Relaxed surfaces of MgB12 (Fm-3m)

Miller indices refer to the conventional cell with roughly a = 7.4 Å. A slab's termination, or an adsorbate's site, needn't be the most stable one. Unless it was free, the lattice is the bulk crystal's, which may come from another functional.

A (331) slab (72 B and 6 Mg atoms), relaxed in r2SCAN+rVV10 with the first 30 atoms held:
78
Lattice="5.244 0 0 2.622 11.4291 0 0 0 24.5698" pbc="T T F"
B 2.622 1.399 10.563
B 5.244 5.218 10.604
B 4.391 9.023 10.584
B 6.097 9.023 10.584
B 1.737 2.819 11.137
B 3.507 2.819 11.137
B 3.507 10.444 11.158
B 6.981 10.444 11.158
Mg 2.622 5.414 11.434
B 1.737 0.384 11.711
B 3.507 0.384 11.711
B 3.507 8.008 11.732
B 6.981 8.008 11.732
B 0.853 1.805 12.285
B 4.391 1.805 12.285
B 5.244 5.609 12.264
B 2.622 9.429 12.306
B 4.359 7.03 12.838
B 6.129 7.03 12.838
B 1.737 3.225 12.859
B 3.507 3.225 12.859
Mg 5.244 9.625 13.136
B 1.737 0.79 13.433
B 3.507 0.79 13.433
B 4.359 4.595 13.412
B 6.129 4.595 13.412
B 2.622 2.211 14.007
B 1.769 6.015 13.986
B 3.475 6.015 13.986
B 2.622 9.82 13.966
B 2.655 0.574 7.221
B 5.62 4.382 7.441
B 3.335 2.013 7.707
B 4.276 5.222 7.727
B 1.581 1.6 8.029
B 4.228 3.441 8.038
B 5.712 5.906 7.965
Mg 5.2 8.423 8.178
B 6.008 10.981 8.326
B 0.816 3.079 8.379
B 4.242 11.391 8.452
B 1.566 4.7 8.684
B 3.214 4.686 8.818
B 2.858 8.637 8.83
B 2.884 1.007 9.028
B 4.348 6.129 9.322
B 6.923 9.881 9.281
B 3.438 10.207 9.436
B 6.135 6.282 9.527
Mg 5.168 1.175 9.868
B 3.554 7.551 9.941
B 6.014 3.722 10.03
B 4.257 3.853 9.991
B 1.787 7.664 9.976
B 7.096 11.317 14.539
B 6.079 7.375 14.594
B 4.312 7.487 14.629
B 3.609 11.186 14.579
Mg 5.32 2.435 14.702
B 6.975 8.757 15.043
B 4.428 4.832 15.134
B 3.518 8.909 15.248
B 6.187 5.157 15.289
B 2.36 2.603 15.542
B 5.008 6.401 15.74
B 4.652 10.352 15.752
B 6.3 10.338 15.885
B 3.624 3.647 16.118
B 4.428 0.53 16.191
B 1.858 4.057 16.244
Mg 2.666 6.615 16.392
B 1.016 0.168 16.532
B 3.663 2.009 16.541
B 2.155 9.132 16.605
B 3.59 9.816 16.843
B 1.909 1.596 16.863
B 7.49 10.656 17.129
B 2.589 3.035 17.349

A (110) slab (144 B and 12 Mg atoms), relaxed in r2SCAN+rVV10 with the first 58 atoms held:
156
Lattice="5.244 0 0 0 14.8324 0 0 0 30.0521" pbc="T T F"
Mg 0 0 12.404
B 1.769 3.708 12.404
B 3.475 3.708 12.404
Mg 0 7.416 12.404
B 1.769 11.124 12.404
B 3.475 11.124 12.404
B 2.622 0 13.257
B 0.885 2.457 13.289
B 4.359 2.457 13.289
B 0.885 4.959 13.289
B 4.359 4.959 13.289
B 2.622 7.416 13.257
B 0.885 9.873 13.289
B 4.359 9.873 13.289
B 0.885 12.375 13.289
B 4.359 12.375 13.289
B 1.737 1.251 14.141
B 3.507 1.251 14.141
B 1.737 6.165 14.141
B 3.507 6.165 14.141
B 1.737 8.667 14.141
B 3.507 8.667 14.141
B 1.737 13.581 14.141
B 3.507 13.581 14.141
B 0 3.708 14.173
B 0 11.124 14.173
B 0.853 0 15.026
B 4.391 0 15.026
Mg 2.622 3.708 15.026
B 0.853 7.416 15.026
B 4.391 7.416 15.026
Mg 2.622 11.124 15.026
B 1.737 1.251 15.911
B 3.507 1.251 15.911
B 0 3.708 15.879
B 1.737 6.165 15.911
B 3.507 6.165 15.911
B 1.737 8.667 15.911
B 3.507 8.667 15.911
B 0 11.124 15.879
B 1.737 13.581 15.911
B 3.507 13.581 15.911
B 2.622 0 16.795
B 0.885 2.457 16.763
B 4.359 2.457 16.763
B 0.885 4.959 16.763
B 4.359 4.959 16.763
B 2.622 7.416 16.795
B 0.885 9.873 16.763
B 4.359 9.873 16.763
B 0.885 12.375 16.763
B 4.359 12.375 16.763
Mg 0 0 17.648
B 1.769 3.708 17.648
B 3.475 3.708 17.648
Mg 0 7.416 17.648
B 1.769 11.124 17.648
B 3.475 11.124 17.648
B 5.088 3.747 7.197
Mg 0.053 7.416 7.199
B 5.088 11.085 7.197
B 4.425 5.019 7.998
B 2.174 7.416 8.032
B 4.425 9.813 7.998
B 4.343 2.549 8.056
B 4.343 12.284 8.056
B 0.878 2.884 8.208
B 0.878 11.948 8.208
B 0.933 4.577 8.257
B 0.933 10.256 8.257
B 2.305 0 8.373
B 3.538 6.338 8.643
B 3.538 8.494 8.643
B 3.464 1.305 8.76
B 1.696 1.502 8.792
B 1.696 13.331 8.792
B 3.464 13.527 8.76
B 1.797 5.945 8.899
B 1.797 8.888 8.899
B 4.897 3.773 9.109
B 4.897 11.059 9.109
B 0.888 0 9.415
B 4.423 0 9.454
B 0.995 7.416 9.543
B 4.513 7.416 9.611
Mg 2.6 3.743 9.832
Mg 2.6 11.09 9.832
B 1.783 1.337 10.562
B 1.761 6.068 10.619
B 1.761 8.764 10.619
B 1.783 13.495 10.562
B 3.626 0.97 10.7
B 3.571 6.366 10.651
B 3.571 8.466 10.651
B 3.626 13.862 10.7
B 4.918 3.716 10.76
B 4.918 11.116 10.76
B 0.916 2.581 11.443
B 0.916 12.251 11.443
B 2.412 0 11.499
B 0.884 4.861 11.486
B 2.427 7.416 11.521
B 0.884 9.971 11.486
B 4.406 2.277 11.593
B 4.357 5.109 11.585
B 4.357 9.723 11.585
B 4.406 12.556 11.593
B 0.838 2.277 18.459
B 0.887 5.109 18.467
B 2.817 7.416 18.531
B 0.887 9.723 18.467
B 0.838 12.556 18.459
B 2.832 0 18.553
B 4.328 2.581 18.609
B 4.36 4.861 18.566
B 4.36 9.971 18.566
B 4.328 12.251 18.609
B 0.326 3.716 19.292
B 0.326 11.116 19.292
B 1.618 0.97 19.352
B 3.483 6.068 19.433
B 1.673 6.366 19.401
B 1.673 8.466 19.401
B 3.483 8.764 19.433
B 1.618 13.862 19.352
B 3.461 1.337 19.491
B 3.461 13.495 19.491
Mg 2.644 3.743 20.22
Mg 2.644 11.09 20.22
B 0.731 7.416 20.441
B 4.249 7.416 20.509
B 0.821 0 20.598
B 4.356 0 20.637
B 0.347 3.773 20.943
B 0.347 11.059 20.943
B 3.447 5.945 21.153
B 3.447 8.888 21.153
B 1.78 1.305 21.293
B 3.548 1.502 21.26
B 3.548 13.331 21.26
B 1.78 13.527 21.293
B 1.706 6.338 21.409
B 1.706 8.494 21.409
B 2.939 0 21.679
B 4.366 2.884 21.844
B 4.311 4.577 21.795
B 4.311 10.256 21.795
B 4.366 11.948 21.844
B 0.901 2.549 21.996
B 3.07 7.416 22.02
B 0.901 12.284 21.996
B 0.819 5.019 22.054
B 0.819 9.813 22.054
B 0.156 3.747 22.855
Mg 5.191 7.416 22.853
B 0.156 11.085 22.855
